Relaxed structures: P6/mmm YSi2(10-10) on P213 FeSi(100)

5 cells of YSi2(10-10) on 4 of FeSi(100), with [2-423] along [010]; the film is strained by −1.0% and −3.3% in the plane and +3.3% along its normal. The learned potential PET-MAD placed the film on the substrate, for up to three pairs of terminations. DFT then relaxed up to 6 Å on each side of the interface, with the rest of the substrate held and the rest of the film rigid, and the same atoms of each slab alone.

The interface (88 Fe, 128 Si and 20 Y atoms), relaxed in r2SCAN+rVV10:
236
Lattice="8.7973 0 0 0 8.7973 0 0 0 50.4" pbc="T T F"
Si 3.885 1.784 6.535
Si 8.283 1.784 6.535
Si 3.885 6.183 6.535
Si 8.283 6.183 6.535
Fe 1.69 2.608 6.569
Fe 6.089 2.608 6.569
Fe 1.69 7.007 6.569
Fe 6.089 7.007 6.569
Si 1.798 0.404 7.201
Si 6.197 0.404 7.201
Si 1.798 4.802 7.201
Si 6.197 4.802 7.201
Fe 3.938 3.939 7.411
Fe 8.337 3.939 7.411
Fe 3.938 8.338 7.411
Fe 8.337 8.338 7.411
Fe 0.479 1.694 8.642
Fe 4.878 1.694 8.642
Fe 0.479 6.093 8.642
Fe 4.878 6.093 8.642
Si 2.604 2.604 8.679
Si 7.003 2.604 8.679
Si 2.604 7.003 8.679
Si 7.003 7.003 8.679
Si 0.401 3.992 9.505
Si 4.8 3.992 9.505
Si 0.401 8.391 9.505
Si 4.8 8.391 9.505
Fe 2.691 0.493 9.597
Fe 7.09 0.493 9.597
Fe 2.691 4.891 9.597
Fe 7.09 4.891 9.597
Fe 1.706 2.692 10.795
Fe 6.105 2.692 10.795
Fe 1.706 7.09 10.795
Fe 6.105 7.09 10.795
Si 3.991 1.797 10.893
Si 8.39 1.797 10.893
Si 3.991 6.195 10.893
Si 8.39 6.195 10.893
Si 1.798 0.401 11.688
Si 6.197 0.401 11.688
Si 1.798 4.8 11.688
Si 6.197 4.8 11.688
Fe 3.902 3.902 11.783
Fe 8.301 3.902 11.783
Fe 3.902 8.301 11.783
Fe 8.301 8.301 11.783
Fe 0.497 1.703 12.99
Fe 4.895 1.703 12.99
Fe 0.497 6.101 12.99
Fe 4.895 6.101 12.99
Si 2.601 2.601 13.085
Si 6.999 2.601 13.085
Si 2.601 6.999 13.085
Si 6.999 6.999 13.085
Si 0.401 3.997 13.887
Si 4.8 3.997 13.887
Si 0.401 8.396 13.887
Si 4.8 8.396 13.887
Fe 2.696 0.497 13.983
Fe 7.095 0.497 13.983
Fe 2.696 4.895 13.983
Fe 7.095 4.895 13.983
Fe 1.703 2.696 15.189
Fe 6.101 2.696 15.189
Fe 1.703 7.095 15.189
Fe 6.101 7.095 15.189
Si 3.997 1.798 15.284
Si 8.396 1.798 15.284
Si 3.997 6.197 15.284
Si 8.396 6.197 15.284
Si 1.798 0.401 16.087
Si 6.197 0.401 16.087
Si 1.798 4.8 16.087
Si 6.197 4.8 16.087
Fe 3.902 3.902 16.182
Fe 8.301 3.902 16.182
Fe 3.902 8.301 16.182
Fe 8.301 8.301 16.182
Fe 0.497 1.703 17.388
Fe 4.895 1.703 17.388
Fe 0.497 6.101 17.388
Fe 4.895 6.101 17.388
Si 2.601 2.601 17.483
Si 6.999 2.601 17.483
Si 2.601 6.999 17.483
Si 6.999 6.999 17.483
Si 0.401 3.997 18.286
Si 4.8 3.997 18.286
Si 0.401 8.396 18.286
Si 4.8 8.396 18.286
Fe 2.696 0.497 18.381
Fe 7.095 0.497 18.381
Fe 2.696 4.895 18.381
Fe 7.095 4.895 18.381
Fe 1.703 2.696 19.588
Fe 6.101 2.696 19.588
Fe 1.703 7.095 19.588
Fe 6.101 7.095 19.588
Si 3.997 1.798 19.683
Si 8.396 1.798 19.683
Si 3.997 6.197 19.683
Si 8.396 6.197 19.683
Si 1.798 0.401 20.485
Si 6.197 0.401 20.485
Si 1.798 4.8 20.485
Si 6.197 4.8 20.485
Fe 3.902 3.902 20.581
Fe 8.301 3.902 20.581
Fe 3.902 8.301 20.581
Fe 8.301 8.301 20.581
Fe 0.497 1.703 21.787
Fe 4.895 1.703 21.787
Fe 0.497 6.101 21.787
Fe 4.895 6.101 21.787
Si 2.601 2.601 21.882
Si 6.999 2.601 21.882
Si 2.601 6.999 21.882
Si 6.999 6.999 21.882
Si 0.401 3.997 22.685
Si 4.8 3.997 22.685
Si 0.401 8.396 22.685
Si 4.8 8.396 22.685
Fe 2.696 0.497 22.78
Fe 7.095 0.497 22.78
Fe 2.696 4.895 22.78
Fe 7.095 4.895 22.78
Fe 1.703 2.696 23.986
Fe 6.101 2.696 23.986
Fe 1.703 7.095 23.986
Fe 6.101 7.095 23.986
Si 3.997 1.798 24.081
Si 8.396 1.798 24.081
Si 3.997 6.197 24.081
Si 8.396 6.197 24.081
Si 1.797 0.402 24.889
Si 6.202 0.403 24.881
Si 1.799 4.794 24.886
Si 6.189 4.797 24.881
Fe 3.9 3.895 24.987
Fe 8.306 3.901 24.977
Fe 3.899 8.303 24.974
Fe 8.305 8.302 24.97
Fe 0.5 1.701 26.194
Fe 4.908 1.71 26.171
Fe 0.493 6.102 26.174
Fe 4.872 6.101 26.173
Si 6.971 7.015 26.238
Si 2.597 2.596 26.295
Si 7.026 2.596 26.275
Si 2.6 7.001 26.284
Si 0.386 3.985 27.114
Si 4.797 4.005 27.108
Fe 7.057 4.901 27.127
Si 0.409 8.379 27.075
Si 4.792 8.399 27.074
Fe 2.691 0.481 27.176
Fe 7.109 0.496 27.17
Fe 2.69 4.888 27.162
Fe 6.043 7.078 28.339
Si 4.151 1.75 28.397
Fe 1.701 2.606 28.416
Fe 6.191 2.704 28.375
Si 8.298 6.228 28.353
Fe 1.697 7.024 28.42
Si 8.414 1.763 28.604
Si 3.934 6.236 28.564
Si 1.73 4.795 29.195
Si 1.568 0.312 29.255
Si 6.185 0.561 29.276
Fe 3.791 3.802 29.347
Si 6.081 4.862 29.258
Fe 8.293 4.114 29.39
Fe 8.227 8.227 29.391
Fe 3.964 8.497 29.474
Si 2.876 1.823 30.412
Si 0.492 6.398 30.508
Si 5.684 7.392 30.554
Si 7.239 2.766 30.713
Si 4.301 4.938 31.079
Y 8.414 0.233 32.041
Y 1.434 3.854 31.98
Y 3.162 7.36 32.062
Y 5.003 2.044 32.223
Y 6.812 5.457 32.303
Si 2.292 1.194 32.852
Si 0.592 6.474 32.997
Si 7.683 2.842 33.12
Si 5.842 8.149 33.128
Si 4.088 4.641 33.349
Si 4.027 0.281 34.366
Si 0.666 1.992 34.384
Si 2.262 5.577 34.42
Si 7.651 7.29 34.41
Si 5.941 3.734 34.493
Y 6.77 1.111 35.648
Y 3.25 2.877 35.657
Y 8.532 4.645 35.679
Y 4.981 6.427 35.661
Y 1.47 8.166 35.657
Si 4.126 0.242 36.8
Si 0.607 2.002 36.8
Si 5.886 3.761 36.8
Si 2.367 5.521 36.8
Si 7.645 7.28 36.8
Si 2.368 1.127 38.062
Si 7.646 2.886 38.062
Si 4.128 4.646 38.062
Si 0.609 6.405 38.062
Si 5.887 8.165 38.062
Y 8.526 0.245 39.169
Y 5.007 2.005 39.169
Y 1.488 3.764 39.169
Y 6.766 5.524 39.169
Y 3.248 7.283 39.169
Si 2.369 1.126 40.389
Si 7.647 2.885 40.389
Si 4.128 4.644 40.389
Si 0.609 6.404 40.389
Si 5.888 8.164 40.389
Si 4.126 0.24 41.656
Si 0.607 2 41.656
Si 5.886 3.759 41.656
Si 2.367 5.518 41.656
Si 7.645 7.278 41.656
Y 6.768 1.125 42.833
Y 3.249 2.885 42.833
Y 8.527 4.644 42.833
Y 5.008 6.404 42.833
Y 1.489 8.163 42.833
Si 4.126 0.249 43.944
Si 0.607 2.009 43.944
Si 5.886 3.768 43.944
Si 2.367 5.528 43.944
Si 7.645 7.287 43.944

The strained slab of P6/mmm YSi2(10-10) alone (40 Si and 20 Y atoms), relaxed in r2SCAN+rVV10:
60
Lattice="8.7973 0 0 0 8.7973 0 0 0 26.88" pbc="T T F"
Si 2.357 1.132 6.958
Si 7.635 2.891 6.958
Si 4.116 4.651 6.958
Si 0.598 6.41 6.958
Si 5.876 8.17 6.958
Y 8.516 0.252 8.085
Y 4.997 2.011 8.085
Y 1.478 3.771 8.085
Y 6.756 5.53 8.085
Y 3.237 7.29 8.085
Si 2.358 1.132 9.226
Si 7.637 2.891 9.226
Si 4.118 4.651 9.226
Si 0.599 6.41 9.226
Si 5.877 8.17 9.226
Si 4.117 0.252 10.481
Si 0.598 2.011 10.481
Si 5.877 3.77 10.481
Si 2.358 5.53 10.481
Si 7.636 7.289 10.481
Y 6.757 1.131 11.685
Y 3.238 2.89 11.685
Y 8.516 4.65 11.685
Y 4.997 6.409 11.685
Y 1.478 8.169 11.685
Si 4.118 0.25 12.807
Si 0.599 2.009 12.807
Si 5.877 3.769 12.807
Si 2.358 5.528 12.807
Si 7.637 7.287 12.807
Si 2.36 1.134 14.07
Si 7.638 2.893 14.07
Si 4.119 4.653 14.07
Si 0.6 6.412 14.07
Si 5.879 8.172 14.07
Y 8.518 0.253 15.176
Y 4.999 2.012 15.176
Y 1.48 3.772 15.176
Y 6.758 5.531 15.176
Y 3.239 7.29 15.176
Si 2.36 1.133 16.396
Si 7.639 2.893 16.396
Si 4.12 4.652 16.396
Si 0.601 6.411 16.396
Si 5.879 8.171 16.396
Si 4.118 0.247 17.663
Si 0.599 2.007 17.663
Si 5.877 3.766 17.663
Si 2.358 5.526 17.663
Si 7.637 7.285 17.663
Y 6.759 1.133 18.84
Y 3.241 2.892 18.84
Y 8.519 4.652 18.84
Y 5 6.411 18.84
Y 1.481 8.171 18.84
Si 4.118 0.257 19.951
Si 0.599 2.016 19.951
Si 5.877 3.776 19.951
Si 2.358 5.535 19.951
Si 7.637 7.295 19.951
